Relaxed structures from a DFT study of Se on Sn's site in free-standing monolayer 1T-SnSe2

They can include metastable forms and reference structures, such as a clean host or a free molecule. Learned potentials proposed many of the starting structures, and made any amorphous part.

A slab (Se73Sn35), relaxed in HSE06:
108
Lattice="22.9362 0 0 -11.4681 19.8634 0 0 0 19" pbc="T T F"
Se 5.713 1.096 7.936
Se 9.551 1.098 7.936
Se 13.385 1.098 7.935
Se 17.223 1.097 7.937
Se 0 4.413 7.948
Se 3.804 4.397 7.938
Se 7.639 4.411 7.927
Se 11.468 4.411 7.925
Se 15.297 4.411 7.927
Se 19.131 4.398 7.938
Se -1.906 7.724 7.947
Se 1.905 7.724 7.947
Se 5.726 7.722 7.935
Se 9.554 7.726 7.924
Se 13.382 7.726 7.924
Se 17.21 7.722 7.935
Se -3.82 11.038 7.947
Se 3.819 11.037 7.946
Se 7.643 11.044 7.934
Se 11.468 11.042 7.926
Se 15.293 11.044 7.935
Se -5.732 14.352 7.949
Se 5.732 14.351 7.948
Se 9.562 14.37 7.937
Se 13.374 14.368 7.936
Se -3.826 17.652 7.948
Se 0 17.653 7.947
Se 3.826 17.652 7.948
Se 7.647 17.657 7.95
Se 1.867 1.077 7.953
Se 21.065 1.079 7.953
Se 0 11.035 7.952
Se -1.912 14.346 7.953
Se 1.912 14.346 7.952
Se -7.647 17.657 7.95
Se 11.469 17.711 7.957
Sn 3.802 -0.001 9.506
Sn 7.637 0 9.502
Sn 11.468 0 9.5
Sn 15.3 0 9.501
Sn 19.137 0 9.507
Sn -1.897 3.29 9.509
Sn 1.895 3.292 9.509
Sn 5.728 3.307 9.491
Sn 9.555 3.309 9.488
Sn 13.382 3.309 9.488
Sn 17.209 3.307 9.491
Sn -3.817 6.613 9.501
Sn 0 6.615 9.514
Sn 3.817 6.613 9.502
Sn 7.643 6.62 9.488
Sn 11.468 6.621 9.483
Sn 15.293 6.62 9.488
Sn -5.734 9.932 9.5
Sn -1.911 9.929 9.512
Sn 1.911 9.929 9.512
Sn 5.733 9.932 9.499
Sn 9.557 9.934 9.487
Sn 13.38 9.934 9.487
Sn -3.824 13.243 9.513
Sn 0 13.242 9.515
Sn 3.824 13.243 9.512
Sn 11.468 13.249 9.49
Sn -7.649 13.25 9.502
Sn 7.649 13.25 9.501
Sn -9.565 16.57 9.508
Sn -5.738 16.556 9.515
Sn -1.913 16.554 9.513
Sn 1.913 16.554 9.513
Sn 5.738 16.556 9.515
Sn 9.562 16.573 9.511
Se -11.465 19.858 9.495
Se 9.557 5.518 11.047
Se 13.379 5.518 11.047
Se 11.468 8.829 11.047
Se 0.001 2.17 11.059
Se 3.821 2.205 11.059
Se 7.643 2.212 11.055
Se 11.468 2.211 11.053
Se 15.294 2.212 11.054
Se 19.115 2.206 11.061
Se -1.909 5.502 11.07
Se 1.909 5.503 11.071
Se 5.736 5.513 11.054
Se 17.2 5.513 11.054
Se -3.826 8.822 11.065
Se 0 8.824 11.074
Se 3.825 8.822 11.065
Se 7.648 8.827 11.052
Se 15.287 8.827 11.052
Se -5.741 12.14 11.066
Se -1.913 12.137 11.075
Se 1.913 12.137 11.074
Se 5.741 12.139 11.065
Se 9.562 12.139 11.054
Se 13.374 12.139 11.053
Se -7.658 15.46 11.072
Se -3.826 15.451 11.076
Se 0 15.452 11.075
Se 3.826 15.451 11.075
Se 7.656 15.458 11.072
Se 11.468 15.452 11.059
Se -9.594 18.781 11.055
Se -5.75 18.765 11.071
Se -1.916 18.765 11.066
Se 1.916 18.765 11.066
Se 5.751 18.765 11.07
Se 9.593 18.779 11.058

A slab (Se73Sn35, charge -1, net moment 1 μB), relaxed in r2SCAN+rVV10:
108
Lattice="22.8928 0 0 -11.4464 19.8258 0 0 0 19" pbc="T T F"
Se 1.875 1.073 7.937
Se 5.705 1.092 7.923
Se 9.532 1.084 7.92
Se 13.36 1.09 7.919
Se 17.189 1.083 7.919
Se 21.018 1.079 7.936
Se -0.006 4.413 7.934
Se 3.805 4.399 7.922
Se 7.617 4.409 7.908
Se 11.453 4.409 7.902
Se 15.262 4.409 7.905
Se 19.102 4.397 7.919
Se -1.901 7.701 7.933
Se 1.902 7.708 7.935
Se 5.713 7.698 7.917
Se 9.536 7.709 7.904
Se 13.357 7.702 7.902
Se 17.18 7.706 7.917
Se -3.817 11.025 7.933
Se 0.006 11.023 7.941
Se 3.803 11.025 7.933
Se 7.634 11.032 7.916
Se 11.44 11.029 7.906
Se 15.272 11.032 7.917
Se -5.721 14.316 7.938
Se -1.908 14.317 7.945
Se 1.906 14.309 7.943
Se 5.72 14.321 7.937
Se 9.541 14.329 7.92
Se 13.351 14.337 7.922
Se -7.637 17.629 7.936
Se -3.813 17.625 7.938
Se -0.007 17.624 7.936
Se 3.823 17.624 7.935
Se 7.623 17.629 7.934
Se 11.452 17.669 7.937
Sn 3.796 0.001 9.507
Sn 7.622 0.001 9.505
Sn 11.446 0 9.501
Sn 15.27 0 9.502
Sn 19.098 -0.001 9.507
Sn -1.892 3.284 9.51
Sn 1.894 3.287 9.511
Sn 5.717 3.302 9.492
Sn 9.537 3.304 9.484
Sn 13.357 3.303 9.482
Sn 17.176 3.301 9.487
Sn -3.809 6.6 9.499
Sn 0.001 6.602 9.516
Sn 3.812 6.602 9.502
Sn 7.629 6.607 9.483
Sn 11.447 6.609 9.475
Sn 15.265 6.607 9.481
Sn -5.723 9.912 9.499
Sn -1.908 9.91 9.516
Sn 1.908 9.91 9.515
Sn 5.723 9.913 9.499
Sn 9.539 9.915 9.483
Sn 13.354 9.915 9.482
Sn -7.634 13.225 9.504
Sn -3.817 13.218 9.518
Sn 0 13.217 9.522
Sn 3.817 13.217 9.517
Sn 7.634 13.223 9.502
Sn 11.446 13.222 9.49
Sn -9.547 16.537 9.509
Sn -5.727 16.525 9.52
Sn -1.91 16.523 9.519
Sn 1.909 16.522 9.518
Sn 5.727 16.524 9.516
Sn 9.544 16.537 9.509
Se -11.445 19.82 9.501
Se -0.005 2.163 11.082
Se 3.825 2.196 11.078
Se 7.625 2.203 11.07
Se 11.454 2.202 11.066
Se 15.259 2.202 11.067
Se 19.082 2.196 11.076
Se -1.907 5.494 11.085
Se 1.909 5.503 11.088
Se 5.729 5.507 11.068
Se 9.542 5.518 11.057
Se 13.354 5.51 11.055
Se 17.166 5.512 11.066
Se -3.826 8.796 11.081
Se 0.007 8.799 11.094
Se 3.814 8.797 11.083
Se 7.643 8.801 11.065
Se 11.441 8.802 11.057
Se 15.264 8.801 11.064
Se -5.732 12.117 11.083
Se -1.91 12.123 11.096
Se 1.91 12.116 11.095
Se 5.733 12.125 11.084
Se 9.544 12.116 11.067
Se 13.349 12.123 11.068
Se -7.651 15.423 11.091
Se -3.813 15.415 11.098
Se -0.006 15.415 11.098
Se 3.826 15.414 11.096
Se 7.637 15.42 11.09
Se 11.452 15.41 11.076
Se -9.57 18.745 11.076
Se -5.739 18.741 11.091
Se -1.912 18.734 11.085
Se 1.913 18.741 11.084
Se 5.739 18.732 11.086
Se 9.571 18.751 11.077

A slab (Se73Sn35, charge -1, net moment 1 μB), relaxed in r2SCAN+rVV10:
108
Lattice="22.8928 0 0 -11.4464 19.8258 0 0 0 19" pbc="T T F"
Se 1.873 1.075 7.925
Se 5.708 1.095 7.916
Se 9.532 1.084 7.917
Se 13.361 1.094 7.919
Se 17.186 1.085 7.917
Se 21.017 1.085 7.928
Se -0.009 4.413 7.93
Se 3.808 4.402 7.916
Se 7.617 4.407 7.904
Se 11.456 4.408 7.903
Se 15.259 4.406 7.906
Se 19.102 4.399 7.918
Se -1.903 7.702 7.935
Se 1.903 7.712 7.936
Se 5.711 7.699 7.916
Se 9.538 7.711 7.903
Se 13.356 7.701 7.902
Se 17.181 7.709 7.919
Se -3.819 11.021 7.935
Se 0.008 11.022 7.944
Se 3.8 11.022 7.934
Se 7.635 11.029 7.914
Se 11.437 11.023 7.902
Se 15.275 11.028 7.916
Se -5.721 14.314 7.932
Se -1.905 14.318 7.944
Se 1.904 14.308 7.943
Se 5.719 14.323 7.933
Se 9.538 14.327 7.913
Se 13.353 14.336 7.914
Se -7.638 17.626 7.926
Se -3.809 17.623 7.933
Se -0.009 17.621 7.935
Se 3.825 17.623 7.934
Se 7.619 17.626 7.928
Se 11.453 17.667 7.926
Sn 3.796 0.001 9.496
Sn 7.623 0.001 9.5
Sn 11.447 0 9.5
Sn 15.272 0 9.5
Sn 19.1 -0.001 9.501
Sn -1.894 3.285 9.503
Sn 1.896 3.288 9.502
Sn 5.718 3.303 9.485
Sn 9.537 3.303 9.482
Sn 13.357 3.303 9.484
Sn 17.176 3.301 9.487
Sn -3.81 6.601 9.501
Sn 0.001 6.603 9.516
Sn 3.812 6.603 9.5
Sn 7.629 6.607 9.482
Sn 11.447 6.608 9.477
Sn 15.265 6.607 9.483
Sn -5.723 9.912 9.5
Sn -1.907 9.911 9.519
Sn 1.908 9.911 9.518
Sn 5.723 9.913 9.499
Sn 9.539 9.915 9.48
Sn 13.354 9.915 9.481
Sn -7.635 13.224 9.498
Sn -3.817 13.218 9.517
Sn 0 13.217 9.524
Sn 3.818 13.218 9.517
Sn 7.634 13.223 9.497
Sn 11.445 13.222 9.482
Sn -9.548 16.537 9.496
Sn -5.728 16.525 9.513
Sn -1.909 16.523 9.517
Sn 1.91 16.523 9.518
Sn 5.728 16.524 9.513
Sn 9.546 16.538 9.5
Se -11.443 19.822 9.492
Se -0.006 2.161 11.071
Se 3.826 2.199 11.069
Se 7.621 2.203 11.065
Se 11.456 2.205 11.066
Se 15.257 2.203 11.067
Se 19.086 2.199 11.072
Se -1.906 5.489 11.084
Se 1.91 5.5 11.085
Se 5.727 5.503 11.065
Se 9.543 5.518 11.057
Se 13.352 5.508 11.056
Se 17.168 5.511 11.067
Se -3.828 8.797 11.084
Se 0.01 8.802 11.096
Se 3.813 8.797 11.083
Se 7.647 8.804 11.064
Se 11.439 8.805 11.056
Se 15.266 8.805 11.065
Se -5.735 12.117 11.081
Se -1.909 12.124 11.098
Se 1.91 12.114 11.096
Se 5.737 12.126 11.082
Se 9.544 12.114 11.062
Se 13.35 12.125 11.063
Se -7.654 15.426 11.081
Se -3.812 15.419 11.094
Se -0.008 15.418 11.097
Se 3.831 15.418 11.095
Se 7.638 15.422 11.083
Se 11.457 15.414 11.067
Se -9.573 18.742 11.064
Se -5.74 18.741 11.082
Se -1.915 18.732 11.082
Se 1.915 18.742 11.084
Se 5.74 18.73 11.082
Se 9.574 18.75 11.069

A slab (Se73Sn35, charge -2), relaxed in r2SCAN+rVV10:
108
Lattice="22.8928 0 0 -11.4464 19.8258 0 0 0 19" pbc="T T F"
Se 11.425 17.163 7.6
Se 9.49 14.231 7.834
Se 13.397 14.239 7.824
Se -7.607 17.684 7.833
Se 7.626 17.655 7.848
Se 5.691 1.126 7.947
Se 9.529 1.094 7.929
Se 13.372 1.103 7.931
Se 17.219 1.119 7.948
Se 11.449 4.389 7.944
Se 9.527 7.679 7.937
Se 13.356 7.673 7.933
Se -3.817 11.018 7.917
Se -0.002 11.021 7.94
Se 3.804 11.01 7.925
Se 7.599 10.955 7.902
Se 11.44 10.962 7.881
Se 15.276 10.956 7.896
Se -5.708 14.319 7.865
Se -1.902 14.322 7.899
Se 1.902 14.325 7.903
Se 5.704 14.309 7.87
Se -3.816 17.639 7.894
Se 0.004 17.633 7.909
Se 3.816 17.632 7.897
Se 1.838 1.186 8.029
Se 21.073 1.194 8.006
Se 3.798 4.402 8.023
Se 7.602 4.395 7.965
Se 15.283 4.392 7.961
Se 19.118 4.399 8.021
Se -0.002 4.467 8.043
Se -1.891 7.727 7.977
Se 1.887 7.727 7.985
Se 5.696 7.673 7.965
Se 17.189 7.688 7.959
Sn 9.596 16.521 9.347
Sn 13.302 16.513 9.315
Sn 7.643 13.201 9.444
Sn 11.441 13.202 9.409
Sn 15.245 13.212 9.441
Sn -5.762 16.529 9.432
Sn 5.767 16.528 9.435
Se 0.074 0.026 9.465
Sn 3.76 0 9.5
Sn 7.601 0 9.496
Sn 11.45 0.001 9.494
Sn 15.31 0 9.494
Sn 19.186 0 9.496
Sn 9.525 3.294 9.52
Sn 13.366 3.295 9.517
Sn 7.62 6.589 9.537
Sn 11.443 6.591 9.514
Sn 15.268 6.594 9.531
Sn -1.919 9.924 9.521
Sn 1.908 9.923 9.527
Sn 5.721 9.902 9.505
Sn 9.53 9.898 9.485
Sn 13.352 9.898 9.48
Sn 17.162 9.916 9.499
Sn -3.831 13.233 9.464
Sn -0.004 13.23 9.486
Sn 3.827 13.228 9.469
Sn -1.923 16.53 9.474
Sn 1.921 16.53 9.476
Sn 5.689 3.299 9.565
Sn 17.208 3.299 9.558
Sn -3.81 6.62 9.564
Sn -0.005 6.623 9.595
Sn 3.805 6.609 9.567
Sn -1.854 3.313 9.66
Sn 1.861 3.321 9.695
Se -5.75 12.148 11.038
Se 5.742 12.135 11.044
Se 9.555 12.092 11.031
Se 13.334 12.095 11.024
Se -7.661 15.431 10.977
Se -3.839 15.428 11.031
Se 3.839 15.431 11.032
Se 7.675 15.43 10.978
Se 11.448 15.364 10.963
Se 9.621 18.649 10.978
Se -9.606 18.659 10.956
Se -5.751 18.703 11.047
Se 5.77 18.707 11.04
Se 7.628 2.183 11.1
Se 11.455 2.191 11.084
Se 15.26 2.19 11.094
Se 19.064 2.169 11.146
Se 5.742 5.506 11.138
Se 9.551 5.501 11.103
Se 13.343 5.493 11.096
Se 17.148 5.517 11.132
Se 7.638 8.804 11.088
Se 11.442 8.799 11.065
Se 15.251 8.812 11.079
Se -3.853 8.869 11.107
Se -0.003 8.859 11.125
Se 3.829 8.867 11.113
Se -1.924 12.148 11.064
Se 1.914 12.151 11.067
Se 0 15.436 11.051
Se -1.914 18.727 11.06
Se 1.923 18.722 11.057
Se 3.858 2.14 11.166
Se -1.952 5.591 11.172
Se 1.947 5.587 11.183
Se -0.024 2.639 11.4

A slab (Se73Sn35, charge -2, net moment 2 μB), relaxed in r2SCAN+rVV10:
108
Lattice="22.8928 0 0 -11.4464 19.8258 0 0 0 19" pbc="T T F"
Se 1.871 1.08 7.928
Se 5.717 1.092 7.92
Se 9.527 1.092 7.919
Se 13.372 1.092 7.917
Se 17.183 1.092 7.916
Se 21.033 1.078 7.929
Se 0.004 4.409 7.927
Se 3.806 4.405 7.92
Se 7.629 4.405 7.911
Se 11.449 4.415 7.91
Se 15.27 4.405 7.907
Se 19.096 4.404 7.916
Se -1.907 7.706 7.93
Se 1.915 7.706 7.932
Se 5.711 7.704 7.922
Se 9.548 7.708 7.912
Se 13.351 7.708 7.91
Se 17.19 7.705 7.918
Se -3.808 11.018 7.927
Se 0.004 11.025 7.935
Se 3.816 11.017 7.929
Se 7.632 11.033 7.921
Se 11.45 11.02 7.91
Se 15.267 11.033 7.919
Se -5.726 14.321 7.93
Se -1.896 14.315 7.935
Se 1.903 14.315 7.935
Se 5.733 14.319 7.93
Se 9.537 14.332 7.918
Se 13.362 14.334 7.919
Se -7.626 17.624 7.927
Se -3.815 17.63 7.931
Se 0.003 17.62 7.927
Se 3.822 17.629 7.929
Se 7.633 17.623 7.925
Se 11.45 17.673 7.928
Se 0 0.003 9.496
Sn 3.795 0 9.504
Sn 7.625 0.001 9.502
Sn 11.45 0.001 9.5
Sn 15.274 0.001 9.499
Sn 19.102 0 9.501
Sn -1.893 3.29 9.502
Sn 1.901 3.287 9.502
Sn 5.722 3.302 9.493
Sn 9.54 3.304 9.49
Sn 13.36 3.304 9.488
Sn 17.178 3.302 9.488
Sn -3.807 6.603 9.5
Sn 0.004 6.605 9.513
Sn 3.815 6.602 9.504
Sn 7.632 6.609 9.492
Sn 11.45 6.61 9.487
Sn 15.268 6.609 9.488
Sn -5.72 9.915 9.5
Sn -1.904 9.912 9.511
Sn 1.912 9.912 9.512
Sn 5.727 9.914 9.503
Sn 9.542 9.917 9.492
Sn 13.358 9.917 9.49
Sn -7.632 13.227 9.501
Sn -3.814 13.22 9.511
Sn 0.003 13.219 9.514
Sn 3.821 13.22 9.512
Sn 7.639 13.226 9.502
Sn 11.45 13.225 9.491
Sn -9.545 16.543 9.503
Sn -5.725 16.527 9.512
Sn -1.906 16.524 9.512
Sn 1.913 16.524 9.511
Sn 5.732 16.526 9.51
Sn 9.553 16.541 9.5
Se 0.002 2.154 11.072
Se 3.819 2.205 11.079
Se 7.632 2.199 11.073
Se 11.451 2.208 11.073
Se 15.268 2.199 11.069
Se 19.08 2.205 11.074
Se -1.91 5.497 11.085
Se 1.916 5.496 11.086
Se 5.721 5.508 11.074
Se 9.552 5.513 11.067
Se 13.35 5.513 11.065
Se 17.18 5.508 11.069
Se -3.814 8.795 11.082
Se 0.003 8.809 11.093
Se 3.821 8.796 11.084
Se 7.638 8.811 11.076
Se 11.451 8.803 11.067
Se 15.263 8.81 11.073
Se -5.736 12.123 11.082
Se -1.898 12.121 11.09
Se 1.905 12.121 11.09
Se 5.743 12.124 11.083
Se 9.539 12.122 11.072
Se 13.361 12.122 11.072
Se -7.64 15.422 11.085
Se -3.816 15.424 11.092
Se 0.004 15.414 11.09
Se 3.823 15.424 11.092
Se 7.648 15.424 11.084
Se 11.449 15.421 11.077
Se -9.575 18.749 11.075
Se -5.728 18.737 11.085
Se -1.917 18.736 11.082
Se 1.926 18.736 11.081
Se 5.735 18.737 11.083
Se 9.584 18.751 11.071

A slab (Se73Sn35, charge +2), relaxed in HSE06:
108
Lattice="22.9362 0 0 -11.4681 19.8634 0 0 0 19" pbc="T T F"
Se 17.049 1.199 7.56
Se 9.512 1.124 7.731
Se 13.311 1.126 7.681
Se 11.439 4.446 7.734
Se 19.103 4.428 7.745
Se 15.258 4.459 7.715
Se -5.714 14.337 7.749
Se -1.912 14.326 7.741
Se 1.901 14.314 7.741
Se 13.438 14.266 7.69
Se 3.801 17.643 7.685
Se -0.032 17.661 7.703
Se 5.681 1.119 7.805
Se 3.8 4.389 7.84
Se 7.628 4.438 7.774
Se -1.892 7.681 7.816
Se 5.724 7.733 7.813
Se 13.37 7.741 7.761
Se 17.213 7.712 7.774
Se 9.547 7.751 7.785
Se -3.807 11.001 7.775
Se 0.011 11.001 7.794
Se 3.828 11.03 7.828
Se 7.647 11.044 7.815
Se 11.46 11.042 7.784
Se 15.317 10.999 7.76
Se 5.745 14.331 7.843
Se 7.669 17.622 7.806
Se -7.598 17.737 7.82
Se -3.832 17.667 7.76
Se 11.61 17.726 7.798
Se 21.044 1.061 7.87
Se 0.06 4.355 7.892
Se 1.91 7.697 7.851
Se 9.504 14.364 7.855
Se 1.762 1.026 8.021
Sn 18.89 0.133 9.003
Sn 9.798 16.57 9.138
Sn 15.195 0.016 9.225
Sn -9.469 16.449 9.211
Sn 7.682 0.003 9.335
Sn 11.439 0.01 9.275
Sn 9.558 3.331 9.314
Sn 13.347 3.335 9.274
Sn 20.952 3.277 9.295
Sn 17.144 3.351 9.268
Sn 11.465 6.635 9.332
Sn 15.282 6.629 9.326
Sn -5.718 9.908 9.342
Sn 13.409 9.911 9.34
Sn -7.601 13.2 9.303
Sn -3.8 13.22 9.317
Sn -0.01 13.234 9.324
Sn -5.671 16.515 9.339
Sn -1.908 16.538 9.298
Sn 1.852 16.55 9.261
Sn 5.626 16.587 9.312
Sn 5.772 3.341 9.369
Sn -0.015 6.622 9.419
Sn 7.655 6.643 9.358
Sn 19.101 6.609 9.352
Sn 3.84 6.66 9.405
Sn -1.908 9.919 9.36
Sn 1.902 9.933 9.392
Sn 5.725 9.938 9.39
Sn 9.57 9.931 9.376
Sn 7.629 13.176 9.398
Sn 11.551 13.191 9.352
Sn 3.781 13.254 9.367
Sn 1.975 3.43 9.511
Sn -7.492 19.848 9.485
Se 0.334 0.168 9.709
Se 19.064 2.12 10.818
Se 15.26 2.211 10.808
Se 11.669 15.392 10.832
Se 1.883 18.77 10.824
Se 5.718 18.884 10.752
Se 7.662 2.207 10.9
Se 11.462 2.211 10.85
Se -1.91 5.419 10.928
Se 5.743 5.533 10.939
Se 9.557 5.525 10.899
Se 13.37 5.514 10.876
Se 17.192 5.481 10.891
Se -3.812 8.799 10.922
Se 11.481 8.837 10.915
Se 15.309 8.804 10.91
Se 7.646 8.851 10.936
Se -5.713 12.136 10.892
Se -1.907 12.134 10.903
Se 13.438 12.103 10.904
Se 1.891 12.15 10.931
Se 9.587 12.177 10.935
Se -3.788 15.431 10.892
Se -7.604 15.477 10.867
Se -0.021 15.459 10.865
Se 3.704 15.493 10.88
Se -1.894 18.756 10.871
Se 3.865 2.219 10.976
Se 1.926 5.574 11.036
Se -0.014 8.823 10.96
Se 3.826 8.853 10.971
Se 5.712 12.183 10.973
Se -5.643 18.73 10.973
Se -9.486 18.821 11.031
Se 0.079 2.171 11.061
Se 7.207 15.451 11.203
Se 8.753 17.162 11.44

A slab (Se73Sn35, charge +2), relaxed in HSE06:
108
Lattice="22.9362 0 0 -11.4681 19.8634 0 0 0 19" pbc="T T F"
Se 7.625 10.864 7.702
Se 9.547 14.319 7.734
Se 9.561 7.672 7.84
Se 11.483 11.003 7.813
Se 13.435 14.345 7.819
Se 11.558 17.729 7.81
Se 9.52 1.087 7.899
Se 13.342 1.112 7.875
Se 17.21 1.12 7.932
Se 7.62 4.381 7.893
Se 11.457 4.404 7.878
Se 15.302 4.415 7.921
Se 5.692 7.666 7.901
Se 13.394 7.71 7.891
Se 15.325 11.016 7.902
Se -5.693 14.334 7.923
Se -3.812 17.638 7.941
Se 0.006 17.63 7.929
Se 3.832 17.638 7.939
Se -7.587 17.691 7.93
Se 7.602 17.694 7.923
Se 1.753 1.029 8.038
Se 5.666 1.083 7.953
Se 3.776 4.354 7.973
Se 19.133 4.387 8.006
Se -1.894 7.69 8.019
Se 1.899 7.695 8.011
Se 17.232 7.702 7.963
Se -3.79 11.008 7.971
Se 0.019 11.017 7.997
Se 3.824 11.046 7.956
Se -1.877 14.324 7.967
Se 1.955 14.341 7.987
Se 5.806 14.46 8.021
Se 21.025 1.036 8.096
Se 0.01 4.364 8.069
Sn 7.664 12.99 9.131
Sn 9.675 16.542 9.161
Sn 11.521 13.22 9.327
Sn 15.207 0.049 9.445
Sn 7.649 6.594 9.435
Sn 11.473 6.609 9.44
Sn 5.708 9.874 9.446
Sn 9.589 9.875 9.362
Sn 13.403 9.915 9.436
Sn -7.621 13.225 9.448
Sn -9.526 16.554 9.388
Se 0.154 0.105 9.529
Sn 5.747 3.297 9.502
Sn 9.553 3.301 9.455
Sn 13.356 3.332 9.455
Sn 17.173 3.315 9.527
Sn 3.821 6.609 9.537
Sn 15.291 6.616 9.492
Sn -5.721 9.915 9.516
Sn -3.8 13.22 9.522
Sn -5.7 16.513 9.504
Sn -1.895 16.536 9.513
Sn 1.909 16.563 9.525
Sn -3.804 19.837 9.499
Sn -0.027 19.855 9.463
Sn 20.992 3.279 9.596
Sn 1.933 3.371 9.633
Sn -0.012 6.617 9.606
Sn 19.111 6.606 9.571
Sn -1.904 9.919 9.568
Sn 1.914 9.926 9.559
Sn 0.018 13.231 9.554
Sn 3.841 13.249 9.557
Sn 5.7 16.688 9.595
Sn -7.553 19.798 9.604
Sn 7.535 19.858 9.557
Se 9.509 12.215 10.853
Se 11.427 15.451 10.86
Se 7.648 2.193 11.044
Se 11.453 2.207 11.017
Se 15.231 2.235 11.042
Se 9.548 5.52 11.007
Se 13.349 5.533 11.032
Se 7.671 8.847 10.959
Se 11.447 8.855 10.986
Se 13.346 12.143 10.974
Se 5.861 12.163 10.964
Se -7.677 15.446 11.013
Se -9.525 18.741 11.049
Se 1.875 18.785 11.044
Se 0.043 2.08 11.124
Se 3.826 2.178 11.097
Se 19.096 2.153 11.143
Se 5.751 5.511 11.052
Se 17.183 5.497 11.1
Se -3.824 8.813 11.119
Se 0.012 8.825 11.145
Se 3.858 8.83 11.09
Se 15.274 8.825 11.051
Se -5.746 12.135 11.061
Se -1.899 12.132 11.114
Se 1.95 12.136 11.121
Se -3.808 15.429 11.081
Se 0.026 15.448 11.096
Se 3.877 15.465 11.118
Se -5.676 18.718 11.116
Se -1.905 18.754 11.061
Se 5.55 18.896 11.103
Se -1.904 5.465 11.163
Se 1.93 5.527 11.178
Se 7.84 16.151 11.295
Se 9.039 18.215 11.298

A slab (Se73Sn35, charge +1, net moment 1 μB), relaxed in HSE06:
108
Lattice="22.9362 0 0 -11.4681 19.8634 0 0 0 19" pbc="T T F"
Se 5.705 1.08 7.934
Se 9.546 1.078 7.917
Se 13.39 1.077 7.916
Se 17.232 1.079 7.933
Se 3.786 4.4 7.935
Se 7.627 4.404 7.879
Se 11.468 4.404 7.86
Se 15.309 4.404 7.878
Se 19.15 4.4 7.934
Se 5.705 7.729 7.918
Se 9.547 7.73 7.861
Se 13.388 7.73 7.861
Se 17.23 7.729 7.918
Se 7.627 11.058 7.918
Se 11.468 11.056 7.879
Se 15.309 11.058 7.918
Se 9.551 14.384 7.935
Se 13.385 14.383 7.934
Se 1.865 1.076 7.971
Se 21.072 1.076 7.97
Se 0 4.425 7.974
Se -1.891 7.736 7.981
Se 1.891 7.736 7.982
Se -3.803 11.047 7.983
Se 0 11.041 8.013
Se 3.802 11.047 7.983
Se -1.906 14.343 8.012
Se 1.906 14.343 8.012
Se -5.715 14.357 7.981
Se 5.714 14.357 7.981
Se -3.823 17.634 7.981
Se 0 17.634 7.982
Se 3.823 17.634 7.98
Se -7.637 17.651 7.974
Se 7.637 17.65 7.974
Se 11.468 17.711 7.973
Sn 9.555 3.313 9.431
Sn 13.381 3.313 9.431
Sn 7.646 6.618 9.432
Sn 11.468 6.621 9.412
Sn 15.289 6.618 9.432
Sn 9.559 9.932 9.432
Sn 13.376 9.932 9.432
Sn 3.796 -0.001 9.526
Sn 7.633 0 9.508
Sn 11.468 0.001 9.497
Sn 15.304 0 9.506
Sn 19.142 -0.002 9.527
Sn -1.895 3.286 9.528
Sn 1.895 3.286 9.529
Sn 5.726 3.306 9.461
Sn 17.21 3.306 9.459
Sn -3.816 6.61 9.508
Sn 3.816 6.61 9.51
Sn -5.734 9.931 9.498
Sn 5.734 9.932 9.499
Sn -7.651 13.253 9.509
Sn 7.651 13.253 9.509
Sn 11.468 13.251 9.46
Sn -9.569 16.577 9.528
Sn 9.568 16.578 9.529
Se -11.467 19.861 9.52
Sn 0 6.613 9.569
Sn -1.909 9.932 9.57
Sn 1.908 9.932 9.571
Sn -3.821 13.244 9.57
Sn 0 13.242 9.586
Sn 3.821 13.244 9.57
Sn -5.74 16.557 9.568
Sn -1.912 16.551 9.57
Sn 1.912 16.551 9.569
Sn 5.74 16.557 9.568
Se 7.653 2.23 11.033
Se 11.468 2.229 11.017
Se 15.283 2.23 11.033
Se 5.758 5.513 11.034
Se 9.564 5.522 10.988
Se 13.372 5.521 10.987
Se 17.178 5.512 11.033
Se 7.664 8.818 11.018
Se 11.468 8.82 10.988
Se 15.272 8.817 11.018
Se 9.573 12.121 11.034
Se 13.363 12.12 11.034
Se 0 2.166 11.084
Se 3.837 2.214 11.068
Se 19.098 2.215 11.067
Se -1.923 5.494 11.098
Se 1.923 5.495 11.099
Se -3.843 8.813 11.088
Se 0 8.818 11.131
Se 3.843 8.813 11.089
Se -5.757 12.129 11.088
Se -1.919 12.134 11.14
Se 1.919 12.135 11.14
Se 5.757 12.129 11.088
Se 11.468 15.433 11.067
Se -7.671 15.451 11.098
Se -3.832 15.455 11.13
Se 0 15.459 11.139
Se 3.832 15.455 11.13
Se 7.67 15.451 11.098
Se -9.594 18.781 11.081
Se -5.749 18.781 11.097
Se -1.914 18.786 11.087
Se 1.914 18.786 11.087
Se 5.748 18.782 11.097
Se 9.592 18.78 11.083
